Relaxed surfaces of Sr8Fe8O23 (I4/mmm)

Miller indices refer to the conventional cell with roughly a = 10.9 Å, c = 7.7 Å. A slab's termination, or an adsorbate's site, needn't be the most stable one. Unless it was free, the lattice is the bulk crystal's, which may come from another functional.

A (110) slab (16 Fe, 46 O and 16 Sr atoms, net moment 33.9 μB), relaxed in r2SCAN with the first 28 atoms held:
78
Lattice="7.6694 0 0 3.8328 7.6937 0 0 0 30.6533" pbc="T T F"
O 5.584 0.011 13.427
O 5.98 7.678 13.401
Sr 7.666 1.936 13.507
O 9.582 3.847 13.524
Sr 7.671 5.702 13.548
Sr 3.824 5.759 13.492
Sr 3.833 1.985 13.559
O 5.751 3.845 13.554
O 3.842 7.692 15.258
O 1.917 1.937 15.395
O 5.752 1.937 15.438
O 3.833 3.847 15.416
Fe 5.75 3.848 15.41
O 7.668 3.847 15.418
Fe 9.585 3.848 15.423
O 5.752 5.754 15.43
O 9.586 5.754 15.404
Fe 5.752 7.69 15.409
Fe 9.586 7.69 15.424
O 7.677 7.692 15.575
Sr 3.831 1.936 17.327
Sr 7.668 1.985 17.274
O 1.916 3.845 17.279
O 5.747 3.847 17.31
Sr 3.836 5.702 17.285
Sr 7.658 5.759 17.341
O 1.749 0.011 17.406
O 9.815 7.678 17.433
O 2.153 1.595 7.646
O 5.633 1.862 7.638
O 7.753 3.769 7.637
O 3.75 3.98 7.639
O 9.414 5.938 7.642
Fe 5.729 3.85 7.703
Fe 9.566 4.025 7.715
O 5.916 5.874 7.673
Fe 5.866 0.054 7.862
Fe 5.632 7.625 7.919
O 3.868 7.688 8.072
Sr 3.816 2.07 9.547
Sr 7.677 2.036 9.584
O 1.912 3.836 9.6
O 5.743 3.854 9.605
Sr 7.665 5.627 9.612
O 5.431 0.021 9.687
Sr 3.811 5.691 9.661
O 6.184 7.657 9.763
O 7.664 0.037 11.471
Fe 5.778 0.022 11.58
O 2.113 1.817 11.56
O 5.516 1.84 11.561
O 7.688 3.705 11.568
Fe 1.909 3.807 11.609
Fe 5.732 3.818 11.581
O 3.784 4.017 11.576
O 5.867 5.861 11.58
O 9.389 5.9 11.56
Fe 5.715 7.685 11.573
Fe 9.562 7.69 19.235
Fe 1.915 0.012 19.292
O 3.852 0.026 19.315
O 1.677 1.841 19.274
O 5.996 1.797 19.33
O 3.858 3.681 19.27
Fe 5.751 3.823 19.313
Fe 9.573 3.831 19.318
O 7.637 4.04 19.27
O 5.537 5.888 19.269
O 9.762 5.876 19.314
O 1.686 0.007 21.108
Sr 3.761 1.951 21.072
Sr 3.863 5.572 21.133
Sr 7.625 5.766 21.065
Sr 7.69 2.104 21.161
O 10.045 7.655 21.183
O 1.917 3.835 21.301
O 5.756 3.861 21.265
O 5.059 0.048 22.074

A (103) slab (40 Fe, 115 O and 40 Sr atoms, net moment 82 μB), relaxed in r2SCAN with the first 73 atoms held:
195
Lattice="10.8816 0 0 -5.4367 16.7662 0 0 0 28.2804" pbc="T T F"
Sr 0.011 8.737 11.757
O 2.841 8.714 11.794
O 8.052 8.713 11.769
O -1.311 15.921 12.036
O 1.37 15.904 12.04
O -4.141 15.979 12.184
Sr 8.17 6.162 12.349
Fe -2.702 14.539 12.348
O 4.161 15.985 12.257
O 0.001 6.172 12.356
Sr 2.703 6.172 12.353
O 5.423 6.192 12.351
O -1.299 13.122 12.449
Fe 2.732 14.559 12.357
O 1.309 13.156 12.513
O -4.119 13.188 12.678
O 4.086 13.212 12.673
O 8.03 3.642 12.899
Sr 5.451 3.515 12.971
Sr 0.004 3.612 12.957
O 2.835 3.635 12.962
Fe -0.007 11.926 13.007
Fe 5.448 11.913 12.976
O -1.319 10.598 13.114
O 1.273 10.621 13.054
O 4.105 10.604 13.281
O 6.779 10.578 13.291
Sr 2.808 0.868 13.606
O 5.442 0.877 13.6
Sr 8.071 0.873 13.6
Fe 2.742 9.24 13.6
Fe -2.72 9.252 13.604
O -1.337 7.933 13.913
O 1.341 7.914 13.913
Fe -0.003 6.607 14.223
Fe 5.447 6.598 14.185
O 4.164 7.91 14.157
O 6.75 7.914 14.153
Sr 5.454 14.91 14.246
Sr 0.005 15.012 14.216
O -2.598 14.887 14.282
O 2.613 14.886 14.258
O -1.313 5.328 14.524
O 1.368 5.311 14.529
O 4.159 5.392 14.746
O 6.738 5.386 14.673
Fe 8.178 3.946 14.837
Fe 2.73 3.966 14.846
Sr -2.736 12.345 14.842
Sr 2.731 12.335 14.838
O 5.444 12.345 14.845
O -0.016 12.365 14.84
O 9.58 2.529 14.938
O 1.307 2.563 15.002
O 4.084 2.619 15.162
O 6.76 2.595 15.166
O 2.591 9.815 15.387
Sr 5.447 9.785 15.445
O 1.271 0.028 15.543
Fe -0.01 1.332 15.496
Fe 5.445 1.32 15.465
Sr 0.012 9.688 15.46
O -2.604 9.808 15.451
O 9.56 0.005 15.603
O 4.103 0.011 15.77
O 1.34 16.751 15.78
Sr 2.632 7.046 16.089
Sr 8.251 7.041 16.095
O 0.003 7.05 16.089
Fe -2.697 15.413 16.089
Fe 2.722 15.425 16.093
O -4.098 14.087 16.402
O 4.106 14.106 16.402
O 5.773 0.747 7.371
O -1.54 14.994 8.142
Fe 0.005 16.017 8.074
O 1.574 14.967 8.226
O 0.01 5.082 8.711
Sr 2.519 5.247 8.84
Sr 8.385 5.243 8.834
Fe -2.55 13.451 8.774
Fe 2.547 13.454 8.804
O 6.752 12.432 8.863
O 4.105 12.488 8.867
Sr 5.481 2.465 9.334
O 2.632 2.602 9.314
O 8.272 2.62 9.307
Fe 5.443 11.064 9.264
O -1.256 12.271 9.302
O 1.251 12.264 9.274
Fe -0.011 10.923 9.371
Sr 0.006 2.635 9.514
O 6.778 9.806 9.544
O 4.114 9.85 9.482
O -1.325 9.711 9.687
O 4.11 7.004 9.849
O 1.302 9.748 9.764
O -0.039 16.718 9.795
O 5.436 16.745 9.775
Sr 8.195 0.033 9.909
O 6.856 7.033 9.902
Fe -2.721 8.477 9.912
Fe 2.756 8.479 9.936
Sr 2.678 0.016 9.972
O -1.404 7.019 10.114
O 1.456 6.997 10.125
Fe 0.016 5.81 10.407
Fe 5.433 5.845 10.427
O -2.879 14.296 10.418
O 4.16 4.479 10.518
O 6.69 4.494 10.454
Sr 5.452 14.089 10.511
Sr 0 14.16 10.543
O 2.883 14.3 10.456
O -1.393 4.387 10.858
O 1.394 4.383 10.869
Fe 2.724 3.073 11.096
Fe 8.187 3.066 11.101
Sr -2.817 11.415 11.128
Sr 2.807 11.416 11.135
O 5.434 11.507 11.152
O 4.107 1.789 11.391
O 6.808 1.768 11.363
Fe 0.001 0.374 11.629
O 1.303 1.721 11.639
O 9.606 1.714 11.621
Sr 5.459 8.836 11.655
Fe 5.439 0.426 11.761
Sr 5.457 4.329 16.716
Sr 0.013 4.402 16.713
Fe 0.005 12.784 16.671
Fe 5.451 12.807 16.741
O -1.293 14.094 16.676
O 1.3 14.083 16.655
O 2.649 4.271 16.818
O 8.26 4.282 16.82
O 4.069 11.437 16.955
O 6.801 11.462 16.965
O -1.296 11.568 17.227
O 1.278 11.571 17.151
O 0.01 1.753 17.332
Sr 2.68 1.799 17.344
O 5.435 1.761 17.25
Fe -2.698 10.152 17.338
Fe 2.709 10.159 17.308
Sr 8.198 1.785 17.378
O 4.17 8.693 17.389
O 6.762 8.728 17.451
O -1.335 8.799 17.621
O 1.417 8.854 17.571
O 2.795 15.971 17.829
O -2.883 15.932 17.928
Sr 0.022 16.005 17.909
Fe 0 7.5 17.981
Fe 5.429 7.508 18.006
Sr 5.388 15.879 18.027
O 4.105 6.181 18.089
O 6.702 6.223 18.056
O 1.3 6.183 18.224
O -1.364 6.147 18.253
O 5.474 13.122 18.503
Sr -2.807 13.198 18.573
Fe 2.726 4.723 18.685
Fe 8.231 4.747 18.679
Sr 2.842 13.262 18.669
Sr 5.446 10.466 18.943
O 4.255 3.558 18.956
O 6.769 3.554 18.956
Fe 5.514 2.178 19.118
O 1.352 3.462 19.077
O 9.705 3.506 19.115
O -2.88 10.409 19.1
O 2.866 10.423 19.057
Fe -0.018 2.066 19.228
Sr 0.019 10.611 19.244
O 6.825 0.987 19.437
O 9.496 0.914 19.521
O 4.161 1.044 19.494
Sr 2.743 7.871 19.534
O 1.3 0.779 19.618
Sr 8.14 7.878 19.558
Fe 2.667 16.316 19.731
Fe -2.533 16.525 19.681
O 0.023 7.935 19.785
O 5.424 7.969 19.858
O 1.209 15.169 19.906
O -1.49 15.054 20.108
O 3.826 15.155 20.105
Sr 0.049 5.322 20.227
Sr 5.473 5.363 20.175
O 2.785 5.457 20.304
O 8.088 5.488 20.307
O -1.235 12.535 20.283
O 1.193 12.624 20.339
Fe -0.067 13.795 20.371

A (211) slab (24 Fe, 69 O and 24 Sr atoms, net moment 49.8 μB), relaxed in r2SCAN with the first 45 atoms held:
117
Lattice="8.5955 0 0 3.4657 12.8549 0 0 0 27.7146" pbc="T T F"
O 3.298 1.271 11.738
Fe 7.764 1.348 11.796
Sr 8.667 4.648 11.791
Fe 9.473 7.805 11.809
Sr 10.33 11.001 11.821
O 5.173 7.714 11.948
O 6.095 5.112 12.289
O 2.587 8.472 12.343
O 0.714 2.143 12.39
O 7.765 11.682 12.352
Fe 2.612 2.748 12.842
Sr 3.444 5.964 12.827
O 8.619 9.176 12.843
Sr 5.202 12.388 12.84
Fe 4.323 9.175 12.851
O 4.488 3.295 13.251
O 9.475 6.666 13.33
O 7.652 0.449 13.41
O 6.056 9.879 13.351
O 3.463 10.654 13.749
Sr 5.11 0.848 13.906
Fe 6.003 4.141 13.883
O 1.868 4.208 13.933
Sr 6.912 7.334 13.869
Fe 7.763 10.546 13.875
O 7.737 4.608 14.232
O 2.59 1.562 14.434
O 9.472 11.247 14.364
O 4.232 8.141 14.585
Sr 10.285 8.729 14.827
O 5.151 5.488 14.89
Fe 9.5 5.505 14.902
O 6.909 11.926 14.897
Fe 11.209 11.933 14.894
Sr 8.667 2.279 14.962
O 6.095 2.887 15.266
O 7.765 9.437 15.363
O 4.346 12.612 15.427
O 2.597 6.394 15.567
O 8.474 6.77 15.848
Fe 2.587 0.449 15.919
Sr 3.444 3.645 15.931
Fe 4.344 6.847 15.905
Sr 5.247 10.147 15.901
O 6.882 0.358 16.058
O 9.452 9.06 7.611
O 6.139 3.349 7.741
Fe 4.562 2.487 7.868
Sr 5.013 5.659 7.931
O 8.529 2.316 8.038
O 2.636 6.303 8.385
O 4.363 12.576 8.364
O 3.422 3.719 8.476
Sr 7.098 0.448 8.807
Fe 7.793 3.634 8.815
Sr 8.719 6.95 8.821
Fe 9.67 10.123 8.887
O 11.41 10.586 9.03
O 4.496 1.171 9.054
O 9.379 4.497 9.205
O 5.957 7.641 9.265
O 6.885 5.141 9.489
Sr 1.804 1.78 9.629
Fe 2.534 5.104 9.694
Fe 4.374 11.528 9.698
O 8.872 11.52 9.657
Sr 3.495 8.216 9.899
O 9.398 8.934 10.248
O 6.097 11.977 10.175
O 4.31 5.686 10.279
O 7.526 2.683 10.515
Fe 6.052 6.464 10.725
Fe 7.758 12.809 10.746
Sr 5.074 3.249 10.837
O 10.333 6.458 10.825
O 12.033 12.825 10.8
Sr 6.871 9.614 10.883
O 2.565 3.897 11.134
O 4.392 10.234 11.112
O 7.769 7.102 11.285
O 6.027 0.833 11.424
O 9.503 4.302 16.436
O 5.868 7.604 16.466
O 11.314 10.655 16.457
O 4.393 1.098 16.616
Fe 6.071 1.842 16.849
Sr 7.024 5.038 16.899
Sr 8.655 11.318 16.887
O 1.786 1.836 17.002
Fe 7.803 8.252 17.018
O 9.696 8.859 17.291
O 6.076 12.156 17.39
O 7.698 2.396 17.48
O 4.222 5.979 17.586
O 6.967 9.588 17.945
O 5.299 3.233 17.988
Sr 10.156 6.402 18.038
Sr 3.55 12.813 17.978
Fe 0.892 3.195 18.081
Fe 2.595 9.627 18.087
O 7.716 7.135 18.316
O 4.477 10.062 18.34
O 2.696 3.885 18.545
Fe 4.332 4.567 18.791
O 8.626 4.513 18.862
Fe 5.991 10.996 18.886
Sr 3.264 1.251 19.05
Sr 5.335 7.706 19.016
O 10.425 11.197 18.981
O 2.863 8.251 19.111
O 0.804 2.084 19.432
O 7.604 11.536 19.559
O 5.15 12.095 19.839
Sr 7.027 3.069 19.941
O 5.764 0.995 19.999
O 5.465 5.163 19.973
Fe 9.253 12.08 20.001

A (332) slab (40 Fe, 115 O and 40 Sr atoms, net moment 79.4 μB), relaxed in r2SCAN with the first 79 atoms held:
195
Lattice="13.8406 0 0 -0.0032 15.3873 0 0 0 27.5801" pbc="T T F"
O 5.952 7.682 11.765
Sr 12.779 1.935 11.909
Sr 12.734 5.708 11.857
Sr 12.736 9.685 11.869
O 5.869 11.54 11.937
Sr 12.763 13.451 11.9
O 5.608 0.016 11.965
O 5.884 3.849 11.964
O 8.418 0.001 12.32
O 1.777 1.796 12.323
O 1.789 13.545 12.314
O 8.513 3.846 12.445
Fe 1.597 3.874 12.444
Fe 1.626 7.699 12.424
O 8.513 11.54 12.447
Fe 1.601 11.561 12.44
O 1.461 9.526 12.534
Fe 1.564 15.372 12.464
O 1.399 5.884 12.576
O 8.593 7.695 12.583
O 11.143 3.849 12.928
O 11.352 7.682 12.94
Sr 4.285 1.992 13.027
Sr 4.266 5.757 12.989
Sr 4.263 9.628 12.973
O 11.161 11.54 12.951
Sr 4.292 13.402 13.034
O 11.037 0.016 13.184
Fe 6.915 0.003 13.507
O 6.926 1.94 13.524
O 0.042 3.66 13.484
Fe 6.917 3.845 13.506
O 6.931 5.757 13.53
Fe 6.922 7.697 13.519
O 6.91 9.633 13.502
Fe 6.923 11.539 13.517
O 13.811 11.708 13.531
O 6.905 13.45 13.495
O -0.002 15.359 13.512
O 2.763 15.376 13.898
Sr 9.55 1.992 14.001
Sr 9.578 5.757 14.032
Sr 9.59 9.629 14.041
Sr 9.545 13.402 13.99
O 2.683 3.846 14.069
O 2.419 7.71 14.097
O 2.695 11.543 14.096
O 12.444 5.851 14.446
O 5.229 7.695 14.452
O 12.429 9.49 14.456
Fe 12.28 0.006 14.556
O 5.327 3.847 14.579
Fe 12.256 3.868 14.572
Fe 12.219 7.679 14.596
O 5.324 11.54 14.577
Fe 12.249 11.568 14.576
O 5.407 0.001 14.715
O 12.115 1.832 14.666
O 12.051 13.578 14.708
Sr 1.077 1.935 15.105
O 7.975 3.847 15.084
O 7.954 11.543 15.06
Sr 1.077 13.451 15.121
O 8.163 15.376 15.073
Sr 1.106 5.709 15.166
Sr 1.096 9.686 15.159
O 7.848 7.71 15.316
O 3.725 1.94 15.634
Fe 3.737 3.846 15.649
O 3.72 5.757 15.627
Fe 3.726 7.697 15.639
O 10.652 7.666 15.644
O 10.693 11.354 15.616
Fe 3.728 11.539 15.638
Fe 3.736 0.004 15.651
O 10.625 4.014 15.663
O 3.737 9.634 15.656
O 3.742 13.451 15.662
O 13.418 7.683 16.03
O 8.068 13.759 7.654
O 12.136 3.873 7.832
O 8.239 1.664 7.906
O 12.004 15.355 7.941
Fe 7.573 12.063 8.04
Fe 7.931 0.063 8.309
O 1.017 3.809 8.291
O 9.127 11.273 8.366
O 1.194 7.78 8.63
Sr 10.672 2 8.698
Sr 10.587 13.486 8.722
Sr 10.618 9.534 8.846
Sr 10.768 5.645 8.918
O 13.185 9.701 8.948
O 3.656 11.593 8.875
O 13.396 13.358 9.017
Fe 13.329 3.799 9.091
O 3.367 0.096 9.211
O 6.435 0.016 9.306
O 13.286 1.776 9.314
O 13.257 5.944 9.262
Fe 13.11 15.36 9.258
Fe 13.462 7.752 9.35
Fe 13.24 11.532 9.355
O 6.419 11.674 9.369
O 9.201 15.346 9.59
Sr 1.889 5.689 9.688
O 4.946 9.06 9.739
Sr 2.146 13.452 9.731
Sr 1.977 2 9.752
O 8.987 7.664 9.775
Sr 2.328 9.636 9.75
O 9.075 3.924 9.877
O 5.021 5.663 9.902
O 11.694 7.772 10.091
O 11.526 11.575 10.142
Fe 4.792 0.071 10.186
Fe 4.712 11.74 10.22
O 4.748 2.024 10.288
O 11.672 3.825 10.367
Fe 4.816 7.458 10.368
Fe 4.77 3.869 10.479
O 4.592 13.642 10.52
O 11.732 15.249 10.571
O 0.653 15.295 10.693
Sr 7.488 1.947 10.82
O 0.46 3.856 10.802
Sr 7.354 9.639 10.827
O 0.6 11.471 10.751
Sr 7.614 5.766 10.949
Sr 7.249 13.559 10.981
O 3.165 7.567 11.227
O 0.284 7.756 11.206
O 10.089 1.905 11.335
O 3.128 4.061 11.262
Fe 10.083 7.687 11.298
O 9.998 9.708 11.257
O 9.94 13.383 11.264
Fe 10.08 0.005 11.421
Fe 10.121 3.831 11.367
O 10.143 5.771 11.394
O 3.322 11.298 11.385
Fe 10.078 11.554 11.454
Sr 6.305 9.623 16.134
Sr 6.41 13.49 16.098
Sr 6.46 1.976 16.241
O 13.331 3.911 16.159
Sr 6.443 5.621 16.216
O 13.1 0.025 16.296
O 13.267 11.502 16.386
O 9.167 1.88 16.492
O 9.28 13.502 16.549
O 2.06 15.367 16.453
Fe 9.095 7.756 16.584
Fe 8.961 11.58 16.625
O 2.166 11.56 16.672
Fe 9.01 15.323 16.839
Fe 9.105 3.629 16.856
O 2.142 3.825 16.874
O 9.141 9.497 16.947
O 2.136 7.757 16.986
O 9.015 6.133 17.11
Sr 11.857 9.519 17.082
O 4.699 3.888 17.177
O 4.817 7.655 17.164
Sr 11.77 13.488 17.169
O 4.822 11.518 17.284
Sr 11.75 2.028 17.353
Sr 11.673 5.591 17.444
O 4.593 15.32 17.395
O 7.598 3.759 17.576
O 7.357 15.348 17.739
Fe 0.685 0.011 17.759
O 0.553 1.882 17.762
Fe 0.456 3.841 17.751
Fe 0.401 7.651 17.753
Fe 0.679 11.505 17.829
O 7.533 11.608 17.819
O 0.405 13.512 17.78
O 10.41 0.015 17.854
O 0.77 5.788 17.924
O 0.492 9.61 17.873
Sr 3.257 5.798 18.029
Sr 3.271 1.874 18.2
O 10.129 3.741 18.167
Sr 3.255 9.723 18.268
Sr 3.1 13.421 18.33
O 12.694 7.633 18.512
Fe 5.955 11.703 18.729
Fe 5.864 15.229 18.732
O 12.961 3.841 18.768
O 1.762 0.01 19.072
O 1.68 11.539 19.205
O 5.609 13.503 19.165
O 5.49 1.338 19.36
O 5.156 10.541 19.669

A (110) slab (16 Fe, 46 O and 16 Sr atoms, net moment 31.4 μB), relaxed in r2SCAN with the first 38 atoms held:
78
Lattice="7.6694 0 0 3.8328 7.6937 0 0 0 28.9588" pbc="T T F"
Sr 3.831 1.936 11.626
Sr 7.668 1.985 11.573
O 1.916 3.845 11.578
O 5.747 3.847 11.609
Sr 3.836 5.702 11.584
Sr 7.658 5.759 11.641
O 1.749 0.011 11.705
O 9.815 7.678 11.732
Fe 1.949 0.015 13.564
O 3.834 0.028 13.564
O 1.679 1.842 13.564
O 5.985 1.809 13.564
O 3.867 3.68 13.564
Fe 5.746 3.82 13.564
Fe 9.574 3.826 13.564
O 7.617 4.034 13.564
O 5.53 5.897 13.564
O 9.743 5.862 13.564
Fe 9.545 7.688 13.564
O 1.749 0.011 15.422
O 9.815 7.678 15.395
Sr 3.831 1.936 15.501
O 1.916 3.845 15.549
O 5.747 3.847 15.518
Sr 3.836 5.702 15.543
Sr 7.658 5.759 15.486
Sr 7.668 1.985 15.554
O 7.677 7.692 17.253
O 1.917 1.937 17.433
O 5.752 1.937 17.39
O 3.833 3.847 17.412
Fe 5.75 3.848 17.418
O 7.668 3.847 17.41
Fe 9.585 3.848 17.405
O 5.752 5.754 17.398
O 9.586 5.754 17.424
Fe 5.752 7.69 17.419
Fe 9.586 7.69 17.404
O 5.706 0.004 7.781
O 1.916 3.848 7.819
O 5.752 3.842 7.805
O 5.813 7.687 7.809
Sr 3.842 1.904 8.016
Sr 7.667 1.936 7.992
Sr 3.835 5.755 7.993
Sr 7.673 5.787 8.018
O 0.042 -0.001 9.639
Fe 1.908 0.001 9.695
O 5.751 1.943 9.724
O 1.92 1.953 9.705
Fe 1.917 3.847 9.697
O 3.835 3.842 9.696
Fe 5.752 3.846 9.685
O 7.669 3.849 9.698
O 5.752 5.735 9.719
O 9.587 5.749 9.708
Fe 9.602 7.688 9.691
O 7.636 7.692 9.836
O 3.831 7.691 17.589
O 2.194 0.006 19.338
O 5.509 0.045 19.343
Sr 3.837 1.978 19.307
Sr 7.655 1.983 19.304
O 1.916 3.833 19.326
O 5.744 3.839 19.323
Sr 3.815 5.693 19.421
Sr 7.676 5.689 19.416
Fe 1.781 0 21.118
Fe 5.878 0.072 21.129
O 7.679 0.076 21.078
Fe 1.927 3.642 21.251
Fe 5.733 3.725 21.252
O 7.706 3.716 21.312
O 3.778 3.982 21.334
O 5.895 5.996 21.313
O 9.345 6.109 21.347
O 2.185 1.722 21.36
O 5.519 1.816 21.36

A (321) slab (32 Fe, 92 O and 32 Sr atoms, net moment 63.6 μB), relaxed in r2SCAN with the first 56 atoms held:
156
Lattice="8.5955 0 0 0.0458 18.8082 0 0 0 26.6425" pbc="T T F"
O 5.942 8.79 11.412
Sr 3.4 9.417 11.519
Sr 3.446 0.009 11.589
Fe 7.713 4.734 11.6
O 3.578 4.809 11.634
Fe 7.763 14.12 11.585
O 3.463 14.062 11.74
O 0.851 5.265 11.839
O 0.767 1.027 11.946
O 0.88 10.225 11.887
O 0.877 14.888 11.96
Sr 6.819 1.525 12.342
Fe 2.614 6.287 12.297
O 6.861 6.268 12.288
Sr 6.957 11.035 12.257
Fe 2.613 15.684 12.302
O 6.909 15.683 12.294
O 4.385 11.597 12.641
O 4.346 16.48 12.636
O 4.3 2.337 12.701
O 4.307 7.3 12.751
O 1.588 7.728 12.943
O 1.753 17.324 12.855
Fe 6.054 7.816 12.982
Sr 1.734 12.546 12.98
Fe 6.053 17.246 13.001
Sr 1.781 3.152 13.06
O 7.805 3.812 13.224
O 7.765 13.341 13.317
O 7.762 18.037 13.325
O 7.6 8.721 13.388
Fe 0.857 0.014 13.693
O 5.153 0.008 13.697
Sr 5.154 4.697 13.707
Fe 0.902 9.411 13.698
Sr 5.202 14.111 13.698
O 2.778 10.034 13.977
O 2.591 0.793 14.064
O 2.589 5.477 14.076
O 2.522 15.054 14.22
Sr 8.575 15.681 14.328
Fe 4.297 1.575 14.394
Sr 0.026 6.273 14.398
Fe 4.293 10.998 14.409
O 0.158 11.073 14.443
O 8.592 1.518 14.549
O 6.027 11.529 14.647
O 6.055 16.489 14.696
O 6.007 2.343 14.769
O 5.942 7.291 14.754
O 3.443 3.139 15.103
Fe 7.743 3.14 15.11
O 3.441 12.532 15.097
Fe 7.79 12.551 15.106
Sr 3.537 17.299 15.066
Sr 3.4 7.789 15.151
O 7.261 14.538 7.255
O 5.876 0.893 7.84
O 3.528 6.512 8.171
Fe 7.897 15.859 8.179
O 1.168 16.2 8.167
Sr 3.446 1.506 8.312
Fe 7.933 6.609 8.341
O 1.042 7.037 8.28
Sr 3.293 11.089 8.323
O 0.939 11.865 8.573
O 0.773 2.675 8.726
Sr 6.854 2.981 8.768
Fe 2.705 7.834 8.829
Sr 7.026 12.698 8.824
O 6.952 17.325 8.848
O 4.088 17.788 8.788
O 6.725 7.791 8.895
Fe 2.455 17.212 8.903
O 4.267 8.888 8.995
O 4.363 3.778 9.062
O 4.241 13.386 9.201
Fe 6.089 0.064 9.325
Sr 1.97 4.753 9.443
O 1.771 9.414 9.412
O 1.707 18.787 9.436
O 7.773 5.282 9.597
Fe 6.012 9.422 9.603
Sr 1.737 14.071 9.641
O 7.677 10.183 9.763
O 5.258 11.077 9.915
O 7.825 14.9 9.872
O 7.699 1.061 10.012
Fe 0.854 1.57 10.131
Sr 5.129 6.178 10.119
Fe 0.841 10.975 10.112
O 5.029 1.324 10.204
Sr 5.232 15.74 10.203
O 2.704 16.283 10.423
O 2.488 2.394 10.581
O 2.613 7.095 10.567
O 2.661 11.76 10.579
Fe 4.326 3.123 10.839
Fe 4.332 12.606 10.844
O 8.606 12.529 10.894
Sr 0.081 7.986 10.953
Sr 8.543 17.35 10.959
O 6.239 3.773 11.113
O 6.038 13.352 11.215
O 6.037 17.959 11.276
O 0.863 3.93 15.492
O 0.926 8.667 15.461
O 0.99 17.921 15.525
O 0.826 13.546 15.565
O 6.932 4.74 15.677
Sr 6.934 18.647 15.715
Fe 2.591 14.089 15.805
O 6.696 14.085 15.768
Fe 2.596 4.676 15.855
Sr 6.936 9.339 15.88
O 4.387 10.031 15.971
O 4.342 0.782 16.079
O 4.263 5.484 16.117
O 4.119 14.994 16.175
Sr 1.743 1.52 16.519
Sr 1.757 11.036 16.558
Fe 6.095 15.636 16.623
O 1.688 6.311 16.699
Fe 6.058 6.296 16.656
O 8.017 16.299 16.736
O 7.846 7.077 16.952
O 7.785 11.805 16.961
O 7.716 2.509 17.24
Sr 5.054 3.089 17.162
Fe 0.903 7.933 17.193
Sr 5.078 12.532 17.178
O 5.319 17.202 17.24
Fe 0.903 17.21 17.321
O 5.112 7.822 17.352
O 2.794 17.728 17.45
O 2.502 13.573 17.523
O 2.569 4.014 17.552
Sr 8.519 4.786 17.693
O 2.637 8.452 17.771
Fe 4.278 9.465 17.824
Fe 4.286 18.783 17.807
O 0.154 0.016 18.023
O 0.129 9.458 17.974
Sr 8.51 14.103 18.013
O 5.973 14.768 18.144
O 5.979 5.26 18.175
O 5.965 10.199 18.254
O 3.507 10.897 18.33
O 5.814 0.713 18.445
Sr 3.614 6.209 18.39
O 3.356 1.238 18.465
Fe 7.519 1.175 18.456
Fe 7.642 10.829 18.473
Sr 3.58 15.626 18.497
O 1.187 16.106 18.63
O 7.887 12.071 19.549
